Relaxed structures: Fm-3m Pd(100) on Fm-3m BaO(100)

2 cells of Pd(100) on 1 of BaO(100), with [010] along [011]; the film is strained by +0.1% and +0.1% in the plane and +0.0% along its normal. The learned potential PET-MAD placed the film on the substrate, for up to three pairs of terminations. DFT then relaxed up to 6 Å on each side of the interface, with the rest of the substrate held and the rest of the film rigid, and the same atoms of each slab alone.

The interface (Ba7O7Pd12), relaxed in r2SCAN+rVV10:
26
Lattice="3.9007 0 0 0 3.9007 0 0 0 43.2" pbc="T T F"
Ba 3.9 3.9 7.236
O 1.946 1.942 7.374
O 3.893 0.004 9.908
Ba 1.953 1.954 9.966
Ba 0 0 12.746
O 1.95 1.95 12.746
O 0 0 15.504
Ba 1.95 1.95 15.504
Ba 0 0 18.263
O 1.95 1.95 18.263
O 0.002 0.004 20.979
Ba 1.955 1.952 21.021
Ba 0.007 0.003 23.736
O 1.966 1.961 23.754
Pd 1.991 1.982 25.994
Pd 0.047 0.038 26.482
Pd 1.996 0.035 28.256
Pd 0.045 1.987 28.256
Pd 0.045 0.036 30.18
Pd 1.996 1.986 30.209
Pd 1.996 0.036 32.133
Pd 0.045 1.986 32.133
Pd 0.045 0.035 34.061
Pd 1.996 1.986 34.061
Pd 1.995 0.035 35.977
Pd 0.045 1.985 35.977

The strained slab of Fm-3m Pd(100) alone (Pd12), relaxed in r2SCAN+rVV10:
12
Lattice="3.9007 0 0 0 3.9007 0 0 0 23.04" pbc="T T F"
Pd 0.049 0.038 6.7
Pd 2 1.989 6.7
Pd 1.998 0.038 8.63
Pd 0.049 1.988 8.63
Pd 0.047 0.038 10.559
Pd 1.998 1.988 10.559
Pd 1.998 0.038 12.484
Pd 0.048 1.988 12.484
Pd 0.047 0.037 14.412
Pd 1.998 1.988 14.412
Pd 1.997 0.037 16.329
Pd 0.047 1.987 16.329
